Relaxed structures from a DFT study of H at the Σ13 (431)[-111] symmetric tilt grain boundary in bcc Mo

They can include metastable forms and reference structures, such as a clean host or a free molecule. Learned potentials proposed many of the starting structures, and made any amorphous part.

A bicrystal and its third vector (HMo160), relaxed in r2SCAN:
161
Lattice="10.9146 0 0.0062 -4.5478 9.2756 0.0004 0.0142 0.008 25.2205" pbc="T T T"
Mo 1.444 1.671 0.619
Mo 4.172 1.671 0.619
Mo 6.901 1.671 0.619
Mo 9.629 1.67 0.619
Mo -2.056 4.208 0.89
Mo 0.672 4.208 0.895
Mo 3.4 4.208 0.895
Mo 6.13 4.208 0.896
Mo -2.869 6.837 1.71
Mo -0.14 6.837 1.71
Mo 2.589 6.837 1.716
Mo 5.317 6.836 1.717
Mo -3.891 9.243 2.318
Mo -1.163 9.243 2.318
Mo 1.566 9.243 2.324
Mo 4.295 9.243 2.325
Mo -0.268 2.52 2.938
Mo 2.46 2.521 2.944
Mo 5.189 2.52 2.944
Mo 7.918 2.52 2.944
Mo -1.122 4.977 3.449
Mo 1.607 4.977 3.456
Mo 4.336 4.977 3.456
Mo 7.064 4.977 3.456
Mo -2.053 7.48 4.155
Mo 0.676 7.48 4.153
Mo 3.405 7.48 4.16
Mo 6.133 7.48 4.161
Mo 1.58 0.709 4.772
Mo 4.309 0.709 4.772
Mo 7.038 0.708 4.772
Mo 9.766 0.708 4.773
Mo 0.658 3.212 5.378
Mo 3.387 3.212 5.378
Mo 6.116 3.212 5.378
Mo 8.845 3.212 5.378
Mo -0.218 5.699 5.962
Mo 2.511 5.699 5.968
Mo 5.239 5.699 5.968
Mo 7.967 5.698 5.968
Mo -3.885 8.212 6.632
Mo -1.157 8.211 6.631
Mo 1.572 8.212 6.638
Mo 4.302 8.211 6.638
Mo -0.214 1.424 7.221
Mo 2.513 1.424 7.226
Mo 5.242 1.423 7.226
Mo 7.972 1.423 7.227
Mo -1.137 3.927 7.827
Mo 1.591 3.928 7.832
Mo 4.322 3.927 7.833
Mo 7.049 3.928 7.833
Mo -2.05 6.43 8.439
Mo 0.678 6.429 8.446
Mo 3.408 6.429 8.448
Mo 6.136 6.43 8.449
Mo -2.981 8.934 9.143
Mo -0.255 8.933 9.141
Mo 2.48 8.931 9.143
Mo 5.205 8.933 9.15
Mo 0.712 2.116 9.662
Mo 3.437 2.121 9.656
Mo 6.171 2.116 9.658
Mo 8.9 2.117 9.661
Mo -0.212 4.665 10.279
Mo 2.518 4.666 10.284
Mo 5.246 4.667 10.288
Mo 7.974 4.666 10.289
Mo -1.234 7.068 10.885
Mo 1.496 7.064 10.89
Mo 4.225 7.069 10.899
Mo 6.953 7.076 10.895
Mo 2.491 0.424 11.706
Mo 5.198 0.408 11.655
Mo 7.982 0.419 11.689
Mo 10.69 0.427 11.706
Mo -0.993 2.964 11.988
Mo 1.736 2.964 11.992
Mo 4.463 2.961 11.99
Mo 7.192 2.968 11.987
H 6.626 0.389 13.221
Mo -3.256 7.613 13.221
Mo -0.537 7.615 13.22
Mo 2.185 7.619 13.232
Mo 4.936 7.613 13.232
Mo -2.48 5.079 13.487
Mo 0.252 5.083 13.489
Mo 2.977 5.085 13.493
Mo 5.703 5.078 13.495
Mo 3.788 2.45 14.333
Mo 1.062 2.45 14.331
Mo 6.526 2.458 14.343
Mo 9.257 2.457 14.34
Mo 2.085 0.042 14.94
Mo 10.279 0.043 14.942
Mo 4.808 0.042 14.952
Mo 7.57 0.04 14.975
Mo -1.538 6.764 15.55
Mo 1.19 6.763 15.556
Mo 3.92 6.761 15.555
Mo 6.648 6.763 15.556
Mo -0.685 4.31 16.062
Mo 2.043 4.31 16.067
Mo 4.771 4.309 16.066
Mo 7.5 4.308 16.065
Mo 0.251 1.806 16.779
Mo 2.978 1.808 16.776
Mo 5.708 1.807 16.784
Mo 8.441 1.81 16.787
Mo -3.383 8.578 17.382
Mo -0.654 8.579 17.378
Mo 2.075 8.578 17.395
Mo 4.806 8.576 17.394
Mo -2.462 6.077 17.986
Mo 0.266 6.076 17.987
Mo 2.995 6.076 17.992
Mo 5.724 6.075 17.991
Mo -1.585 3.59 18.576
Mo 1.143 3.589 18.582
Mo 3.871 3.589 18.582
Mo 6.6 3.59 18.583
Mo 2.083 1.075 19.254
Mo 4.81 1.075 19.254
Mo 7.54 1.075 19.258
Mo 10.269 1.075 19.257
Mo -1.589 7.863 19.837
Mo 1.139 7.863 19.844
Mo 3.869 7.863 19.845
Mo 6.598 7.863 19.845
Mo -0.667 5.361 20.442
Mo 2.061 5.361 20.448
Mo 4.79 5.361 20.448
Mo 7.518 5.36 20.448
Mo 0.247 2.857 21.055
Mo 2.976 2.857 21.061
Mo 5.704 2.857 21.062
Mo 8.433 2.857 21.062
Mo 1.18 0.353 21.767
Mo 3.908 0.353 21.767
Mo 6.637 0.353 21.767
Mo 9.365 0.353 21.767
Mo -2.516 7.173 22.271
Mo 0.213 7.173 22.271
Mo 2.941 7.173 22.278
Mo 5.67 7.172 22.278
Mo -1.592 4.62 22.89
Mo 1.136 4.619 22.895
Mo 3.865 4.62 22.896
Mo 6.593 4.62 22.896
Mo -0.567 2.213 23.499
Mo 2.161 2.213 23.505
Mo 4.889 2.214 23.505
Mo 7.618 2.214 23.505
Mo -4.303 8.859 24.322
Mo -1.575 8.859 24.322
Mo 1.154 8.86 24.329
Mo 3.883 8.859 24.329
Mo -0.804 6.323 24.597
Mo 1.925 6.322 24.603
Mo 4.654 6.322 24.603
Mo 7.383 6.322 24.604
